Relaxed structures from a DFT study of these cases:
- MoO2Cl2 adsorbed on a full inhibitor layer of butanal (bound by butanal → C4H7O* + ½ H2; 4.0 per nm²) on bare W(110)
- the reaction MoO2Cl2 → MoOCl2* + O* at a full inhibitor layer of butanal (bound by butanal → C4H7O* + ½ H2; 4.0 per nm²) on bare W(110)
- the reaction MoO2Cl2 → MoO2Cl* + Cl* at a full inhibitor layer of butanal (bound by butanal → C4H7O* + ½ H2; 4.0 per nm²) on bare W(110)
- the reaction [C4H7O]* + MoO2Cl2 → Cl* + [C4H7O]MoO2Cl* at a full inhibitor layer of butanal (bound by butanal → C4H7O* + ½ H2; 4.0 per nm²) on bare W(110)
- MoO2Cl2 adsorbed on a full inhibitor layer of butanal (bound by butanal → C4H7O* + ½ H2; 4.0 per nm²), less one molecule per cell, on bare W(110)
- the reaction MoO2Cl2 → MoO2Cl* + Cl* at a full inhibitor layer of butanal (bound by butanal → C4H7O* + ½ H2; 4.0 per nm²), less one molecule per cell, on bare W(110)

They can include metastable forms and reference structures, such as a clean host or a free molecule. Learned potentials proposed many of the starting structures, and made any amorphous part.

A slab (C24Cl2H42MoO8W84), relaxed in r2SCAN+rVV10 with the first 42 atoms held:
161
Lattice="12.9382 0 0 -5.9863 11.47 0 0 0 27.5" pbc="T T F"
W 3.862 0.273 6
W 11.586 0.819 6
W 6.373 1.365 6
W 1.159 1.912 6
W 8.883 2.458 6
W 3.669 3.004 6
W -1.545 3.55 6
W 6.179 4.096 6
W 0.965 4.643 6
W 8.69 5.189 6
W 3.476 5.735 6
W -1.738 6.281 6
W 5.986 6.827 6
W 0.772 7.374 6
W 8.497 7.92 6
W 3.283 8.466 6
W -1.931 9.012 6
W 5.793 9.558 6
W 0.579 10.104 6
W -4.635 10.651 6
W 3.09 11.197 6
W 0 0 8.235
W 7.724 0.546 8.235
W 2.51 1.092 8.235
W 10.235 1.639 8.235
W 5.021 2.185 8.235
W -0.193 2.731 8.235
W 7.531 3.277 8.235
W 2.317 3.823 8.235
W 10.042 4.37 8.235
W 4.828 4.916 8.235
W -0.386 5.462 8.235
W 7.338 6.008 8.235
W 2.124 6.554 8.235
W -3.09 7.101 8.235
W 4.635 7.647 8.235
W -0.579 8.193 8.235
W 7.145 8.739 8.235
W 1.931 9.285 8.235
W -3.283 9.832 8.235
W 4.441 10.378 8.235
W -0.772 10.924 8.235
W 6.393 1.359 10.434
W 8.675 5.174 10.43
W 0.768 7.386 10.446
W -1.936 9.012 10.413
W 3.861 0.268 10.493
W 11.598 0.847 10.453
W 1.172 1.896 10.485
W 8.888 2.473 10.498
W 3.657 2.994 10.498
W -1.558 3.552 10.468
W 6.174 4.079 10.511
W 0.967 4.648 10.459
W 3.485 5.721 10.469
W -1.744 6.301 10.462
W 5.979 6.82 10.503
W 8.493 7.908 10.48
W 3.255 8.462 10.469
W 5.808 9.55 10.461
W 0.569 10.083 10.482
W -4.647 10.647 10.5
W 3.109 11.202 10.475
W -0.367 5.471 12.529
W -3.108 7.092 12.547
W 7.636 0.544 12.648
W 2.297 3.824 12.615
W 4.578 7.631 12.598
W 1.904 9.291 12.649
W -3.341 9.8 12.648
W 4.442 10.437 12.585
W -0.831 10.811 12.569
W 6.878 11.459 12.612
W 10.275 1.658 12.714
W 5.021 2.114 12.68
W 7.632 3.279 12.719
W 10.02 4.398 12.727
W 7.286 5.994 12.688
W 2.494 1.042 12.838
W -0.139 2.813 12.757
W 4.804 4.928 12.787
W 2.116 6.617 12.757
W -0.59 8.189 12.795
W 7.119 8.714 12.83
O 6.695 1.876 13.846
O 2.867 10.58 14.103
O 3.495 4.229 14.343
O 5.7 8.19 14.34
O 1.088 0.426 14.367
C -0.911 4.292 14.446
C 1.086 7.941 14.538
C 3.932 1.834 14.646
C 4.397 3.215 14.608
C 6.646 7.213 14.62
C -4.34 9.522 14.637
C -3.932 10.931 14.621
O 10.366 1.571 14.734
O -2.299 4.487 14.678
H -0.43 5.278 14.668
C 6.211 5.814 14.654
O -0.306 8.019 14.719
H 2.819 1.888 14.768
H 5.106 5.825 14.797
C 1.814 6.719 14.936
H 1.557 8.851 14.935
H 7.508 9.533 14.867
C -0.163 3.142 14.95
Mo 9.341 2.974 15.124
H -0.809 2.327 15.274
H 5.152 3.488 15.339
H 1.114 5.974 15.31
H -3.578 7.603 15.312
H 5.084 10.385 15.318
H 7.3 7.503 15.437
H -3.269 11.227 15.423
H -1.399 11.367 15.389
H -2.485 8.936 15.54
C 3.031 10.499 15.485
H 6.967 3.997 15.554
H 1.668 4.085 15.627
C -3.541 8.661 15.619
C 4.616 0.957 15.686
H 5.671 1.221 15.692
H 3.581 7.725 15.657
C 6.911 5.065 15.778
H 7.947 5.419 15.817
C 0.938 3.352 15.971
H 3.519 6.003 16.004
C 2.915 6.913 15.964
C 4.243 10.405 16.014
H 2.102 10.584 16.034
H 1.472 2.403 16.072
Cl 7.803 1.783 16.452
C 4.065 1.144 17.097
C 6.268 5.263 17.146
C -4.002 8.804 17.068
H 3.008 0.874 17.178
Cl 9.767 4.037 17.243
H 5.258 4.844 17.176
H 7.882 8.538 17.187
C 0.397 3.758 17.34
H -0.14 4.708 17.29
H 1.694 8.071 17.338
H 4.158 2.19 17.403
H 6.189 6.326 17.394
C 2.347 7.195 17.353
H -3.885 9.835 17.412
C 4.587 10.341 17.464
H 5.395 11.062 17.643
H -0.31 3.018 17.721
H 1.75 6.351 17.707
H -3.418 8.159 17.726
H 5.038 9.358 17.662
H 4.625 0.539 17.813
H 6.868 4.773 17.914
H 1.212 3.86 18.061
H 3.141 7.377 18.081
H 9.035 0.14 18.299
H 2.631 9.893 18.302
C 3.447 10.605 18.436
H 3.797 10.512 19.465

A slab (C24H42O6W84), relaxed in r2SCAN+rVV10 with the first 42 atoms held:
156
Lattice="12.9382 0 0 -5.9863 11.47 0 0 0 25" pbc="T T F"
W 3.862 0.273 6
W 11.586 0.819 6
W 6.373 1.365 6
W 1.159 1.912 6
W 8.883 2.458 6
W 3.669 3.004 6
W -1.545 3.55 6
W 6.179 4.096 6
W 0.965 4.643 6
W 8.69 5.189 6
W 3.476 5.735 6
W -1.738 6.281 6
W 5.986 6.827 6
W 0.772 7.374 6
W 8.497 7.92 6
W 3.283 8.466 6
W -1.931 9.012 6
W 5.793 9.558 6
W 0.579 10.104 6
W -4.635 10.651 6
W 3.09 11.197 6
W 0 0 8.235
W 7.724 0.546 8.235
W 2.51 1.092 8.235
W 10.235 1.639 8.235
W 5.021 2.185 8.235
W -0.193 2.731 8.235
W 7.531 3.277 8.235
W 2.317 3.823 8.235
W 10.042 4.37 8.235
W 4.828 4.916 8.235
W -0.386 5.462 8.235
W 7.338 6.008 8.235
W 2.124 6.554 8.235
W -3.09 7.101 8.235
W 4.635 7.647 8.235
W -0.579 8.193 8.235
W 7.145 8.739 8.235
W 1.931 9.285 8.235
W -3.283 9.832 8.235
W 4.441 10.378 8.235
W -0.772 10.924 8.235
W 6.383 1.361 10.417
W 8.684 5.189 10.413
W 0.767 7.379 10.448
W -1.933 9.009 10.411
W 3.864 0.262 10.491
W 11.592 0.847 10.459
W 1.178 1.896 10.49
W 8.887 2.485 10.471
W 3.664 3 10.512
W -1.54 3.567 10.45
W 6.182 4.088 10.492
W 0.969 4.65 10.472
W 3.487 5.72 10.483
W -1.744 6.292 10.476
W 5.971 6.829 10.506
W 8.493 7.918 10.484
W 3.26 8.463 10.48
W 5.804 9.562 10.485
W 0.567 10.086 10.485
W -4.648 10.649 10.515
W 3.096 11.199 10.466
W 7.709 0.582 12.619
W 10.246 1.684 12.558
W 7.552 3.24 12.591
W 2.276 3.807 12.643
W -0.388 5.451 12.558
W 7.304 5.994 12.647
W -3.101 7.094 12.555
W 4.599 7.629 12.632
W 1.898 9.259 12.627
W -3.317 9.796 12.644
W 4.447 10.453 12.621
W -0.775 10.892 12.575
W 12.848 0.005 12.661
W 5.017 2.13 12.663
W 2.498 1.071 12.833
W -0.19 2.79 12.758
W 10.015 4.39 12.774
W 4.819 4.901 12.819
W 2.123 6.614 12.769
W -0.592 8.186 12.783
W 7.117 8.712 12.848
O 2.766 10.653 14.041
O 1.158 0.423 14.375
O 3.498 4.24 14.369
O 5.776 8.095 14.401
C -1.196 4.226 14.464
C 1.084 7.945 14.545
C 4.457 3.269 14.627
C 6.747 7.124 14.636
C -3.862 10.923 14.62
C 4.029 1.871 14.66
O 10.378 4.388 14.702
H -0.649 5.175 14.724
C 6.344 5.713 14.653
O -0.304 8.029 14.719
C -4.284 9.519 14.652
H 2.933 1.875 14.867
C -0.512 3.002 14.932
H 5.255 5.697 14.88
H 1.563 8.856 14.938
H 7.566 9.527 14.89
C 1.815 6.724 14.95
H 11.68 2.28 15.285
H 7.153 3.813 15.336
H 1.121 5.967 15.319
H -3.493 7.609 15.333
H 5.146 3.575 15.408
H 7.436 7.419 15.421
C 2.697 10.831 15.413
H -3.179 11.223 15.409
H -1.179 11.442 15.393
H -2.421 8.956 15.549
H 5.856 1.345 15.625
H 1.345 3.881 15.588
C 7.158 4.872 15.639
H 8.207 5.171 15.567
H 3.584 7.758 15.62
C -3.473 8.669 15.632
C 4.807 1.035 15.679
H 4.721 10.496 15.708
H 1.692 11.062 15.753
C 0.59 3.182 15.962
H 3.536 6.05 16.028
C 2.923 6.955 15.964
H 1.1 2.222 16.091
C 3.773 10.742 16.186
C 4.289 1.207 17.106
C 6.677 5.015 17.082
C -3.936 8.82 17.08
H 3.245 0.893 17.194
H -0.431 4.642 17.209
H 5.635 4.7 17.195
H 7.956 8.524 17.202
C 0.058 3.669 17.31
C 2.376 7.296 17.349
H 1.775 8.209 17.316
H 4.338 2.255 17.41
H 6.736 6.057 17.407
H -3.853 9.86 17.406
H -0.681 2.971 17.712
H 1.734 6.494 17.724
C 3.775 10.956 17.664
H 4.878 0.621 17.815
H 8.084 0.852 17.811
H 7.288 4.416 17.761
H -3.331 8.207 17.751
H 10.529 0.232 17.9
H 0.863 3.772 18.043
H 3.182 7.449 18.072
H 4.116 10.032 18.147
H 1.669 10.63 18.095
C 2.441 11.386 18.258
H 8.518 0.07 19.333

A slab (C24H42O6W84), relaxed in r2SCAN+rVV10 with the first 42 atoms held:
156
Lattice="12.9382 0 0 -5.9863 11.47 0 0 0 25" pbc="T T F"
W 3.862 0.273 6
W 11.586 0.819 6
W 6.373 1.365 6
W 1.159 1.912 6
W 8.883 2.458 6
W 3.669 3.004 6
W -1.545 3.55 6
W 6.179 4.096 6
W 0.965 4.643 6
W 8.69 5.189 6
W 3.476 5.735 6
W -1.738 6.281 6
W 5.986 6.827 6
W 0.772 7.374 6
W 8.497 7.92 6
W 3.283 8.466 6
W -1.931 9.012 6
W 5.793 9.558 6
W 0.579 10.104 6
W -4.635 10.651 6
W 3.09 11.197 6
W 0 0 8.235
W 7.724 0.546 8.235
W 2.51 1.092 8.235
W 10.235 1.639 8.235
W 5.021 2.185 8.235
W -0.193 2.731 8.235
W 7.531 3.277 8.235
W 2.317 3.823 8.235
W 10.042 4.37 8.235
W 4.828 4.916 8.235
W -0.386 5.462 8.235
W 7.338 6.008 8.235
W 2.124 6.554 8.235
W -3.09 7.101 8.235
W 4.635 7.647 8.235
W -0.579 8.193 8.235
W 7.145 8.739 8.235
W 1.931 9.285 8.235
W -3.283 9.832 8.235
W 4.441 10.378 8.235
W -0.772 10.924 8.235
W 6.388 1.378 10.403
W 8.692 5.183 10.41
W -1.938 9.002 10.397
W 3.863 0.273 10.473
W 11.569 0.828 10.49
W 1.171 1.906 10.469
W 8.901 2.472 10.506
W 3.659 3.009 10.5
W -1.536 3.551 10.499
W 6.18 4.091 10.476
W 0.962 4.657 10.484
W 3.488 5.728 10.477
W -1.741 6.257 10.48
W 5.975 6.825 10.502
W 0.782 7.386 10.471
W 8.495 7.91 10.469
W 3.288 8.488 10.495
W 5.813 9.546 10.468
W 0.586 10.112 10.472
W -4.648 10.646 10.491
W 3.076 11.2 10.503
W -0.815 10.955 12.517
W 5.003 2.152 12.643
W 7.533 3.246 12.582
W 2.272 3.775 12.621
W 7.314 5.969 12.618
W -3.095 7.095 12.57
W 4.612 7.61 12.631
W -0.664 8.193 12.568
W -3.31 9.798 12.618
W 6.939 11.419 12.629
W 7.674 0.604 12.65
W 10.236 1.557 12.737
W -0.202 2.748 12.687
W -0.352 5.476 12.724
W 2.091 6.637 12.663
W 4.527 10.418 12.738
W 2.475 1.084 12.816
W 10.003 4.439 12.763
W 4.809 4.898 12.818
W 7.13 8.697 12.823
W 1.773 9.318 12.783
O 0.401 8.772 14.331
O 1.993 10.897 14.315
O 1.201 0.379 14.369
O 3.494 4.244 14.361
O 5.858 8.031 14.39
C -1.449 4.041 14.506
C 3.338 11.276 14.547
C 4.037 1.87 14.648
C -1.205 2.568 14.634
C 4.455 3.273 14.615
C 6.375 5.66 14.643
C 0.978 6.414 14.608
H -0.158 6.459 14.612
C 6.809 7.053 14.627
C 1.386 7.831 14.616
C -4.21 9.475 14.642
C -3.81 10.883 14.609
H 10.681 2.144 14.707
O 10.16 4.443 14.712
H 5.276 5.679 14.848
H 2.947 1.862 14.88
H 7.641 9.444 14.873
C 4.206 10.148 14.908
H -0.771 4.643 15.111
H 3.613 9.254 15.096
H 9.373 0.681 15.202
H 7.136 3.739 15.328
H -3.399 7.571 15.321
H -1.129 11.44 15.335
H 5.143 3.577 15.397
H 7.517 7.341 15.398
H 2.024 8.144 15.444
H -3.114 11.195 15.381
H -2.347 8.939 15.547
C 4.846 1.027 15.637
H 5.893 1.342 15.571
H 1.368 4.555 15.628
C 7.15 4.797 15.634
H 8.204 5.082 15.584
C -3.395 8.631 15.623
H 6.231 10.325 15.702
C 1.448 5.627 15.823
H -0.293 1.094 15.924
C -0.506 2.159 15.93
H 0.472 2.652 15.952
H 2.516 5.813 15.968
C 5.195 10.367 16.044
H 5.058 11.376 16.445
H 5.143 8.342 16.81
H -0.406 5.839 16.948
C 4.351 1.166 17.076
C 6.649 4.945 17.07
C 0.668 6.007 17.081
C -3.876 8.768 17.067
H 3.308 0.85 17.172
H 10.651 2.04 17.174
C -1.313 2.54 17.17
H -1.505 3.614 17.209
H 5.595 4.67 17.165
H 8.022 8.449 17.175
C 4.993 9.361 17.174
H 0.802 7.064 17.322
H 4.405 2.207 17.404
H 6.744 5.981 17.404
H -3.82 9.809 17.394
H 3.979 9.428 17.578
H -3.266 8.167 17.746
H 4.951 0.564 17.761
H 7.225 4.318 17.755
H 0.991 5.419 17.942
H 5.693 9.539 17.994
H -0.788 2.256 18.085

A slab (C24Cl2H42MoO8W84), relaxed in r2SCAN+rVV10 with the first 42 atoms held:
161
Lattice="12.9382 0 0 -5.9863 11.47 0 0 0 27.5" pbc="T T F"
W 3.862 0.273 6
W 11.586 0.819 6
W 6.373 1.365 6
W 1.159 1.912 6
W 8.883 2.458 6
W 3.669 3.004 6
W -1.545 3.55 6
W 6.179 4.096 6
W 0.965 4.643 6
W 8.69 5.189 6
W 3.476 5.735 6
W -1.738 6.281 6
W 5.986 6.827 6
W 0.772 7.374 6
W 8.497 7.92 6
W 3.283 8.466 6
W -1.931 9.012 6
W 5.793 9.558 6
W 0.579 10.104 6
W -4.635 10.651 6
W 3.09 11.197 6
W 0 0 8.235
W 7.724 0.546 8.235
W 2.51 1.092 8.235
W 10.235 1.639 8.235
W 5.021 2.185 8.235
W -0.193 2.731 8.235
W 7.531 3.277 8.235
W 2.317 3.823 8.235
W 10.042 4.37 8.235
W 4.828 4.916 8.235
W -0.386 5.462 8.235
W 7.338 6.008 8.235
W 2.124 6.554 8.235
W -3.09 7.101 8.235
W 4.635 7.647 8.235
W -0.579 8.193 8.235
W 7.145 8.739 8.235
W 1.931 9.285 8.235
W -3.283 9.832 8.235
W 4.441 10.378 8.235
W -0.772 10.924 8.235
W 8.687 5.182 10.407
W -1.91 9.029 10.424
W 3.85 0.3 10.476
W 11.572 0.828 10.487
W 6.36 1.346 10.473
W 1.159 1.906 10.46
W 8.897 2.467 10.493
W 3.661 3.005 10.502
W -1.542 3.554 10.489
W 6.175 4.075 10.489
W 0.954 4.65 10.473
W 3.494 5.726 10.462
W -1.748 6.259 10.478
W 5.985 6.826 10.494
W 0.78 7.38 10.47
W 8.501 7.905 10.466
W 3.289 8.485 10.478
W 5.821 9.545 10.461
W 0.593 10.11 10.482
W -4.651 10.653 10.483
W 3.085 11.193 10.481
W -0.632 8.181 12.55
W 7.694 0.554 12.618
W 7.57 3.287 12.569
W 2.248 3.795 12.57
W 2.096 6.622 12.626
W -3.095 7.082 12.563
W 4.625 7.637 12.608
W -3.303 9.812 12.568
W 6.949 11.427 12.635
W 10.265 1.569 12.7
W -0.224 2.749 12.685
W -0.37 5.471 12.724
W 7.305 5.963 12.656
W 1.836 9.301 12.736
W 4.524 10.424 12.716
W -0.838 10.912 12.742
W 2.433 1.12 12.813
W 4.894 2.159 12.808
W 9.993 4.433 12.775
W 4.831 4.936 12.779
W 7.136 8.699 12.809
O 3.383 4.519 14.244
O 1.259 0.326 14.387
O 5.837 8.103 14.358
O 0.638 8.653 14.43
O 2.043 10.749 14.358
Cl 6.848 1.986 14.522
C -1.476 4.02 14.523
C -1.242 2.544 14.621
C 4.262 3.484 14.576
C 0.977 6.26 14.624
H -0.147 6.432 14.613
C 6.794 7.135 14.606
C 1.559 7.593 14.618
C -4.181 9.421 14.596
O -0.656 10.706 14.619
C -3.754 10.812 14.568
C 3.375 11.193 14.586
H 10.636 2.131 14.678
H 2.547 2.35 14.687
O 10.133 4.424 14.719
C 6.337 5.753 14.702
C 3.648 2.159 14.766
H 7.672 9.424 14.84
H 5.238 5.811 14.865
C 4.27 10.117 14.935
H 3.728 9.179 15.046
H -0.804 4.613 15.139
H 9.373 0.621 15.206
H -3.437 7.472 15.227
H -2.97 11.091 15.256
H 4.95 3.781 15.358
H 7.488 7.44 15.381
H 2.274 7.825 15.408
H -2.309 8.794 15.408
C -3.362 8.531 15.529
H 1.263 4.347 15.598
H 6.923 3.957 15.79
H 8.111 5.21 15.776
C 1.362 5.41 15.828
H 6.283 10.246 15.764
H -0.343 1.025 15.861
C -0.562 2.087 15.91
C 7.033 5.035 15.858
H 0.414 2.579 15.972
H 2.423 5.565 16.035
Mo 0.493 10.095 15.969
H 4.638 0.705 16.079
C 3.902 1.505 16.14
C 5.241 10.313 16.085
H 2.96 1.04 16.443
H 5.111 11.318 16.491
H 5.081 8.282 16.823
H -0.532 5.71 16.886
C -3.747 8.687 16.998
O -0.372 9.076 16.98
H 10.57 1.927 17.116
C 11.547 2.419 17.149
C 0.545 5.785 17.065
H 5.328 2.821 17.156
H -1.577 3.492 17.229
C 6.515 5.507 17.216
H 8.135 8.458 17.168
C 4.984 9.303 17.2
Cl 7.556 0.161 17.315
C 4.305 2.457 17.264
H 3.636 3.321 17.326
H 5.436 5.345 17.303
H -3.576 9.715 17.326
H 6.698 6.572 17.372
H 0.74 6.815 17.367
H -3.144 8.033 17.631
H 3.974 9.422 17.602
H 0.79 5.128 17.903
H 7 4.963 18.029
H 5.69 9.431 18.024
H -0.885 2.094 18.061
H 4.258 1.926 18.217

A slab (C24Cl2H42MoO8W84), relaxed in r2SCAN+rVV10 with the first 42 atoms held:
161
Lattice="12.9382 0 0 -5.9863 11.47 0 0 0 27.5" pbc="T T F"
W 3.862 0.273 6
W 11.586 0.819 6
W 6.373 1.365 6
W 1.159 1.912 6
W 8.883 2.458 6
W 3.669 3.004 6
W -1.545 3.55 6
W 6.179 4.096 6
W 0.965 4.643 6
W 8.69 5.189 6
W 3.476 5.735 6
W -1.738 6.281 6
W 5.986 6.827 6
W 0.772 7.374 6
W 8.497 7.92 6
W 3.283 8.466 6
W -1.931 9.012 6
W 5.793 9.558 6
W 0.579 10.104 6
W -4.635 10.651 6
W 3.09 11.197 6
W 0 0 8.235
W 7.724 0.546 8.235
W 2.51 1.092 8.235
W 10.235 1.639 8.235
W 5.021 2.185 8.235
W -0.193 2.731 8.235
W 7.531 3.277 8.235
W 2.317 3.823 8.235
W 10.042 4.37 8.235
W 4.828 4.916 8.235
W -0.386 5.462 8.235
W 7.338 6.008 8.235
W 2.124 6.554 8.235
W -3.09 7.101 8.235
W 4.635 7.647 8.235
W -0.579 8.193 8.235
W 7.145 8.739 8.235
W 1.931 9.285 8.235
W -3.283 9.832 8.235
W 4.441 10.378 8.235
W -0.772 10.924 8.235
W 8.686 5.185 10.405
W -1.912 9.03 10.428
W 3.852 0.299 10.476
W 11.571 0.827 10.482
W 6.362 1.346 10.471
W 1.161 1.906 10.461
W 8.899 2.468 10.488
W 3.662 3.003 10.506
W -1.54 3.556 10.489
W 6.174 4.076 10.489
W 0.956 4.651 10.472
W 3.493 5.724 10.464
W -1.748 6.261 10.478
W 5.983 6.824 10.497
W 0.779 7.38 10.471
W 8.501 7.907 10.467
W 3.288 8.483 10.477
W 5.819 9.544 10.461
W 0.592 10.109 10.482
W -4.648 10.653 10.485
W 3.085 11.19 10.477
W 7.7 0.547 12.615
W 7.578 3.293 12.561
W 2.247 3.789 12.573
W 2.098 6.617 12.627
W -3.096 7.089 12.563
W 4.622 7.636 12.607
W -0.635 8.18 12.553
W -3.312 9.817 12.589
W 6.935 11.427 12.623
W 10.265 1.573 12.691
W -0.226 2.752 12.682
W -0.369 5.472 12.725
W 7.304 5.964 12.656
W 1.838 9.297 12.737
W 4.515 10.423 12.713
W -0.838 10.914 12.738
W 2.435 1.111 12.819
W 4.91 2.159 12.803
W 9.991 4.438 12.77
W 4.826 4.926 12.797
W 7.135 8.702 12.81
O 3.365 4.486 14.262
O 1.193 0.36 14.372
O 5.836 8.101 14.357
O 0.638 8.649 14.428
O 2.039 10.74 14.363
Cl 6.898 1.987 14.504
C -1.483 4.028 14.514
C -1.26 2.551 14.614
C 4.261 3.48 14.602
C 0.977 6.257 14.626
H -0.146 6.432 14.614
C 6.79 7.132 14.61
C 1.56 7.59 14.618
C -4.209 9.463 14.607
O -0.647 10.703 14.616
C -3.809 10.867 14.582
C 3.369 11.183 14.595
H 10.615 2.145 14.665
H 2.618 2.218 14.733
O 10.127 4.44 14.713
C 6.33 5.75 14.699
C 3.733 2.112 14.76
H 7.642 9.447 14.843
H 5.228 5.814 14.853
C 4.269 10.115 14.941
H 3.739 9.17 15.043
H -0.808 4.616 15.131
H 9.367 0.616 15.206
H -3.439 7.537 15.267
H -3.073 11.173 15.314
H 4.93 3.786 15.403
H 7.484 7.435 15.386
H 2.273 7.824 15.411
H -2.338 8.878 15.451
H 1.261 4.344 15.599
C -3.388 8.599 15.561
H 6.932 3.946 15.765
H 8.09 5.227 15.8
C 1.357 5.407 15.831
H 6.281 10.245 15.772
H -0.359 1.046 15.873
C -0.595 2.104 15.913
C 7.015 5.024 15.856
H 0.371 2.614 15.983
H 2.417 5.563 16.044
Mo 0.488 10.088 15.968
H 4.267 0.447 16.099
C 4.124 1.524 16.123
C 5.238 10.317 16.09
H 5.1 1.922 16.411
H 5.111 11.325 16.488
H 5.072 8.291 16.841
H -0.541 5.695 16.883
H 2.128 1.433 16.973
C -3.798 8.76 17.023
O -0.381 9.067 16.974
H 10.53 1.917 17.106
C 11.496 2.431 17.141
C 0.534 5.777 17.065
C 3.097 1.891 17.189
H 2.948 2.974 17.238
H -1.652 3.5 17.209
C 6.457 5.454 17.212
H 8.095 8.482 17.185
C 4.977 9.315 17.211
Cl 7.549 0.153 17.318
H 5.387 5.233 17.285
H -3.683 9.801 17.337
H 6.581 6.525 17.38
H 0.722 6.809 17.368
H 3.967 9.438 17.611
H -3.171 8.147 17.673
H 0.781 5.121 17.903
H 6.962 4.927 18.024
H 5.682 9.447 18.035
H -0.935 2.126 18.059
H 3.421 1.549 18.174

A slab (C24H42O6W84), relaxed in r2SCAN+rVV10 with the first 42 atoms held:
156
Lattice="12.9382 0 0 -5.9863 11.47 0 0 0 25" pbc="T T F"
W 3.862 0.273 6
W 11.586 0.819 6
W 6.373 1.365 6
W 1.159 1.912 6
W 8.883 2.458 6
W 3.669 3.004 6
W -1.545 3.55 6
W 6.179 4.096 6
W 0.965 4.643 6
W 8.69 5.189 6
W 3.476 5.735 6
W -1.738 6.281 6
W 5.986 6.827 6
W 0.772 7.374 6
W 8.497 7.92 6
W 3.283 8.466 6
W -1.931 9.012 6
W 5.793 9.558 6
W 0.579 10.104 6
W -4.635 10.651 6
W 3.09 11.197 6
W 0 0 8.235
W 7.724 0.546 8.235
W 2.51 1.092 8.235
W 10.235 1.639 8.235
W 5.021 2.185 8.235
W -0.193 2.731 8.235
W 7.531 3.277 8.235
W 2.317 3.823 8.235
W 10.042 4.37 8.235
W 4.828 4.916 8.235
W -0.386 5.462 8.235
W 7.338 6.008 8.235
W 2.124 6.554 8.235
W -3.09 7.101 8.235
W 4.635 7.647 8.235
W -0.579 8.193 8.235
W 7.145 8.739 8.235
W 1.931 9.285 8.235
W -3.283 9.832 8.235
W 4.441 10.378 8.235
W -0.772 10.924 8.235
W 6.387 1.378 10.403
W 8.692 5.183 10.41
W -1.938 9.002 10.397
W 3.863 0.273 10.474
W 11.569 0.828 10.491
W 1.171 1.906 10.47
W 8.901 2.472 10.506
W 3.66 3.008 10.5
W -1.536 3.55 10.499
W 6.18 4.091 10.476
W 0.962 4.657 10.484
W 3.488 5.727 10.477
W -1.742 6.257 10.48
W 5.975 6.825 10.502
W 0.782 7.386 10.471
W 8.495 7.91 10.469
W 3.288 8.488 10.495
W 5.813 9.546 10.469
W 0.586 10.112 10.471
W -4.648 10.646 10.491
W 3.076 11.199 10.503
W -0.814 10.955 12.518
W 7.674 0.603 12.649
W 5.003 2.152 12.644
W 7.533 3.245 12.582
W 2.272 3.773 12.621
W 7.314 5.97 12.618
W -3.095 7.094 12.57
W 4.612 7.611 12.63
W -0.664 8.193 12.567
W -3.309 9.797 12.618
W 6.939 11.419 12.629
W 10.237 1.558 12.736
W -0.202 2.748 12.687
W -0.352 5.476 12.724
W 2.091 6.637 12.663
W 4.527 10.42 12.737
W 2.474 1.084 12.816
W 10.003 4.44 12.762
W 4.809 4.897 12.819
W 7.129 8.696 12.824
W 1.772 9.317 12.784
O 0.4 8.77 14.331
O 1.991 10.897 14.316
O 1.202 0.377 14.369
O 3.493 4.244 14.361
O 5.856 8.031 14.391
C -1.449 4.041 14.506
C 3.335 11.274 14.55
C 4.035 1.87 14.649
C -1.207 2.568 14.632
C 4.454 3.274 14.616
C 6.374 5.659 14.642
C 0.977 6.412 14.607
H -0.159 6.458 14.61
C 6.808 7.053 14.628
C 1.385 7.83 14.616
C -4.21 9.474 14.642
C -3.81 10.881 14.61
H 10.678 2.145 14.705
O 10.161 4.445 14.712
H 5.275 5.679 14.848
H 2.945 1.862 14.879
H 7.64 9.444 14.87
C 4.204 10.146 14.907
H -0.772 4.643 15.113
H 3.613 9.251 15.089
H 9.372 0.679 15.204
H 7.135 3.738 15.324
H -3.403 7.569 15.323
H -1.127 11.441 15.336
H 5.141 3.577 15.398
H 7.515 7.341 15.4
H 2.023 8.143 15.444
H -3.113 11.192 15.381
H -2.35 8.937 15.549
C 4.846 1.029 15.638
H 5.892 1.346 15.573
H 1.365 4.553 15.627
C 7.15 4.796 15.632
H 8.203 5.08 15.583
C -3.398 8.629 15.624
H 6.228 10.29 15.71
C 1.446 5.625 15.823
H -0.294 1.093 15.919
C -0.509 2.157 15.928
H 0.468 2.651 15.953
H 2.514 5.811 15.969
C 5.191 10.359 16.046
H 5.073 11.375 16.434
H 5.089 8.343 16.828
H -0.41 5.841 16.944
C 4.349 1.165 17.076
C 6.648 4.94 17.069
C 0.664 6.006 17.079
C -3.881 8.768 17.068
H 3.309 0.843 17.173
H 10.648 2.032 17.17
C -1.317 2.533 17.168
H -1.512 3.607 17.21
H 5.594 4.664 17.163
H 8.015 8.456 17.174
C 4.961 9.369 17.184
H 0.8 7.062 17.323
H 4.398 2.207 17.403
H 6.742 5.976 17.405
H -3.82 9.809 17.395
H 3.947 9.462 17.582
H -3.276 8.164 17.747
H 4.953 0.568 17.762
H 7.224 4.312 17.753
H 0.984 5.415 17.94
H 5.662 9.536 18.006
H -0.793 2.248 18.083
